Relaxed surfaces of GaLiMg4F12 (I41md)

Miller indices refer to the conventional cell with roughly a = 6.5 Å, c = 18.2 Å. A slab's termination, or an adsorbate's site, needn't be the most stable one. Unless it was free, the lattice is the bulk crystal's, which may come from another functional.

A (100) slab with CO added as an adsorbate (1 C, 72 F, 6 Ga, 6 Li, 24 Mg and 1 O atoms), relaxed in r2SCAN with the first 66 atoms held:
110
Lattice="6.5229 0 0 0 18.1301 0 0 0 23.4949" pbc="T T F"
F 3.261 1.459 5.909
F 3.261 7.667 5.91
F 3.261 13.584 5.87
F 3.261 4.518 5.98
F 3.261 10.468 5.963
F 3.261 16.519 5.972
Li 3.261 12.181 6.897
Mg 3.261 2.936 7.048
F 1.241 6.05 7.038
F 5.282 6.05 7.038
F 1.236 3.002 7.11
F 5.286 3.002 7.11
Mg 3.261 6.043 7.061
F 1.233 9.061 7.065
Ga 3.261 9.084 7.107
F 5.29 9.061 7.065
F 1.184 12.17 7.094
F 5.339 12.17 7.094
Mg 3.261 15.003 7.091
Mg 3.261 18.058 7.058
F 1.276 0.028 7.163
F 5.247 0.028 7.163
F 1.216 14.952 7.168
F 5.307 14.952 7.168
Mg 0 1.437 7.309
Mg 0 4.486 7.304
Mg 0 7.51 7.316
Mg 0 10.611 7.28
Li 0 16.745 7.282
Ga 0 13.616 7.352
F 3.261 7.635 8.351
F 3.261 1.562 8.535
F 3.261 10.349 8.49
F 3.261 16.584 8.544
F 3.261 4.613 8.566
F 3.261 13.611 8.555
F 0 4.583 9.176
F 0 7.507 9.205
F 0 10.536 9.18
F 0 13.554 9.226
F 0 1.458 9.258
F 0 16.736 9.259
F 1.929 0.032 10.497
F 4.593 0.032 10.497
Ga 0 0.051 10.497
Mg 3.261 1.586 10.497
Li 0 3.115 10.497
F 2.013 3.171 10.497
F 4.51 3.171 10.497
Ga 3.261 4.598 10.497
Mg 0 5.973 10.497
F 1.993 5.999 10.497
F 4.53 5.999 10.497
Li 3.261 7.623 10.497
Mg 0 9.006 10.497
F 1.92 9.038 10.497
F 4.602 9.038 10.497
Mg 3.261 10.458 10.497
Mg 0 12 10.497
F 1.955 11.994 10.497
F 4.568 11.994 10.497
Mg 3.261 13.549 10.497
F 1.927 15.081 10.497
F 4.596 15.081 10.497
Mg 0 15.186 10.497
Mg 3.261 16.571 10.497
F 0.002 1.461 11.738
F 0.019 16.751 11.726
F 0.001 4.582 11.819
F 0.002 7.502 11.789
F 0.038 10.511 11.785
F 0.039 13.546 11.814
F 3.262 4.614 12.432
F 3.188 13.593 12.443
F 3.201 16.608 12.445
F 3.251 1.564 12.465
F 3.222 10.356 12.504
F 3.266 7.642 12.65
F 5.279 15.087 13.522
Li 6.497 16.743 13.648
Mg 6.517 1.441 13.683
Mg 0.001 4.492 13.69
Mg 0.004 7.516 13.676
Mg 0.026 10.614 13.667
F 5.281 12.083 13.654
Ga 6.405 13.633 13.746
F 5.232 0.037 13.817
Mg 3.25 15.037 13.817
F 1.262 0.026 13.863
Mg 3.26 2.944 13.946
F 1.234 3.005 13.892
F 5.285 3.008 13.888
Mg 3.265 6.053 13.935
F 1.242 9.059 13.942
Ga 3.272 9.099 13.89
F 5.296 9.069 13.913
F 1.208 14.913 13.921
Mg 3.249 18.065 13.943
F 1.244 6.054 13.96
F 5.286 6.054 13.96
F 1.138 12.178 14.024
Li 3.268 12.198 13.981
F 3.262 4.526 15.018
F 3.281 10.496 15.025
F 3.29 16.5 15.015
F 3.26 1.466 15.093
F 3.277 7.682 15.091
F 3.633 13.617 15.059
C 5.842 13.718 15.86
O 5.697 13.8 16.968

A (100) slab with CO added as an adsorbate (1 C, 72 F, 6 Ga, 6 Li, 24 Mg and 1 O atoms), relaxed in r2SCAN with the first 66 atoms held:
110
Lattice="6.5229 0 0 0 18.1301 0 0 0 23.4949" pbc="T T F"
F 3.261 1.459 5.909
F 3.261 7.667 5.91
F 3.261 13.584 5.87
F 3.261 4.518 5.98
F 3.261 10.468 5.963
F 3.261 16.519 5.972
Li 3.261 12.181 6.897
Mg 3.261 2.936 7.048
F 1.241 6.05 7.038
F 5.282 6.05 7.038
F 1.236 3.002 7.11
F 5.286 3.002 7.11
Mg 3.261 6.043 7.061
F 1.233 9.061 7.065
Ga 3.261 9.084 7.107
F 5.29 9.061 7.065
F 1.184 12.17 7.094
F 5.339 12.17 7.094
Mg 3.261 15.003 7.091
Mg 3.261 18.058 7.058
F 1.276 0.028 7.163
F 5.247 0.028 7.163
F 1.216 14.952 7.168
F 5.307 14.952 7.168
Mg 0 1.437 7.309
Mg 0 4.486 7.304
Mg 0 7.51 7.316
Mg 0 10.611 7.28
Li 0 16.745 7.282
Ga 0 13.616 7.352
F 3.261 7.635 8.351
F 3.261 1.562 8.535
F 3.261 10.349 8.49
F 3.261 16.584 8.544
F 3.261 4.613 8.566
F 3.261 13.611 8.555
F 0 4.583 9.176
F 0 7.507 9.205
F 0 10.536 9.18
F 0 13.554 9.226
F 0 1.458 9.258
F 0 16.736 9.259
F 1.929 0.032 10.497
F 4.593 0.032 10.497
Ga 0 0.051 10.497
Mg 3.261 1.586 10.497
Li 0 3.115 10.497
F 2.013 3.171 10.497
F 4.51 3.171 10.497
Ga 3.261 4.598 10.497
Mg 0 5.973 10.497
F 1.993 5.999 10.497
F 4.53 5.999 10.497
Li 3.261 7.623 10.497
Mg 0 9.006 10.497
F 1.92 9.038 10.497
F 4.602 9.038 10.497
Mg 3.261 10.458 10.497
Mg 0 12 10.497
F 1.955 11.994 10.497
F 4.568 11.994 10.497
Mg 3.261 13.549 10.497
F 1.927 15.081 10.497
F 4.596 15.081 10.497
Mg 0 15.186 10.497
Mg 3.261 16.571 10.497
F 0 1.458 11.737
F 6.522 13.572 11.748
F 0 16.738 11.736
F 0 4.579 11.816
F 6.522 7.497 11.775
F -0.001 10.539 11.841
F 3.261 4.606 12.43
F 3.263 13.617 12.441
F 3.261 1.559 12.461
F 3.264 10.357 12.502
F 3.261 16.586 12.454
F 3.264 7.62 12.631
Ga 0 13.63 13.613
Mg 0 1.437 13.684
Mg 0 4.484 13.687
Mg 6.522 7.504 13.656
Li 6.522 16.747 13.709
F 1.275 0.029 13.838
F 5.247 0.029 13.836
Mg 0.003 10.613 13.782
F 1.216 14.967 13.821
F 5.307 14.967 13.821
Mg 3.261 2.936 13.945
F 1.236 3.001 13.887
F 5.286 3.001 13.886
Mg 3.261 6.039 13.928
F 1.247 9.031 13.891
F 5.278 9.034 13.899
Ga 3.262 9.076 13.866
F 1.194 12.201 13.855
F 5.332 12.2 13.864
Mg 3.261 15.004 13.905
Mg 3.261 18.058 13.938
F 1.24 6.044 13.952
F 5.282 6.043 13.952
Li 3.262 12.191 14.041
F 3.261 4.518 15.017
F 3.256 10.459 15.027
F 3.262 16.518 15.029
F 3.262 1.46 15.088
F 3.261 7.666 15.079
F 3.26 13.571 15.119
C 0.035 10.703 16.176
O 0.057 10.813 17.289

A (100) slab (72 F, 6 Ga, 6 Li and 24 Mg atoms), relaxed in r2SCAN with the first 66 atoms held:
108
Lattice="6.5229 0 0 0 18.1301 0 0 0 23.4949" pbc="T T F"
F 3.261 1.459 5.909
F 3.261 7.667 5.91
F 3.261 13.584 5.87
F 3.261 4.518 5.98
F 3.261 10.468 5.963
F 3.261 16.519 5.972
Li 3.261 12.181 6.897
Mg 3.261 2.936 7.048
F 1.241 6.05 7.038
F 5.282 6.05 7.038
F 1.236 3.002 7.11
F 5.286 3.002 7.11
Mg 3.261 6.043 7.061
F 1.233 9.061 7.065
Ga 3.261 9.084 7.107
F 5.29 9.061 7.065
F 1.184 12.17 7.094
F 5.339 12.17 7.094
Mg 3.261 15.003 7.091
Mg 3.261 18.058 7.058
F 1.276 0.028 7.163
F 5.247 0.028 7.163
F 1.216 14.952 7.168
F 5.307 14.952 7.168
Mg 0 1.437 7.309
Mg 0 4.486 7.304
Mg 0 7.51 7.316
Mg 0 10.611 7.28
Li 0 16.745 7.282
Ga 0 13.616 7.352
F 3.261 7.635 8.351
F 3.261 1.562 8.535
F 3.261 10.349 8.49
F 3.261 16.584 8.544
F 3.261 4.613 8.566
F 3.261 13.611 8.555
F 0 4.583 9.176
F 0 7.507 9.205
F 0 10.536 9.18
F 0 13.554 9.226
F 0 1.458 9.258
F 0 16.736 9.259
F 1.929 0.032 10.497
F 4.593 0.032 10.497
Ga 0 0.051 10.497
Mg 3.261 1.586 10.497
Li 0 3.115 10.497
F 2.013 3.171 10.497
F 4.51 3.171 10.497
Ga 3.261 4.598 10.497
Mg 0 5.973 10.497
F 1.993 5.999 10.497
F 4.53 5.999 10.497
Li 3.261 7.623 10.497
Mg 0 9.006 10.497
F 1.92 9.038 10.497
F 4.602 9.038 10.497
Mg 3.261 10.458 10.497
Mg 0 12 10.497
F 1.955 11.994 10.497
F 4.568 11.994 10.497
Mg 3.261 13.549 10.497
F 1.927 15.081 10.497
F 4.596 15.081 10.497
Mg 0 15.186 10.497
Mg 3.261 16.571 10.497
F 6.522 1.459 11.736
F 0 16.737 11.736
F 0 4.583 11.818
F 0 7.507 11.789
F 0.001 10.536 11.814
F 0.005 13.555 11.769
F 3.262 4.612 12.429
F 3.259 13.611 12.44
F 3.26 1.563 12.459
F 3.262 10.351 12.503
F 3.261 16.586 12.45
F 3.264 7.638 12.641
Ga 0.004 13.618 13.642
Mg 0 1.44 13.685
Mg 0.001 4.489 13.69
Mg 0.002 7.513 13.678
Mg 0.006 10.613 13.714
Li 6.52 16.749 13.712
F 1.275 0.03 13.832
F 5.247 0.033 13.831
F 1.219 14.951 13.838
F 5.31 14.958 13.812
Mg 3.262 2.94 13.944
F 1.237 3.005 13.882
F 5.286 3.006 13.882
Mg 3.263 6.046 13.931
F 1.236 9.063 13.929
Ga 3.265 9.088 13.887
F 5.293 9.064 13.928
F 1.19 12.171 13.901
F 5.346 12.172 13.9
Mg 3.268 15.006 13.903
Mg 3.26 18.062 13.936
F 1.243 6.052 13.952
F 5.283 6.052 13.953
Li 3.256 12.185 14.099
F 3.262 4.522 15.013
F 3.265 10.472 15.031
F 3.265 16.522 15.021
F 3.259 1.464 15.084
F 3.265 7.671 15.083
F 3.276 13.588 15.125
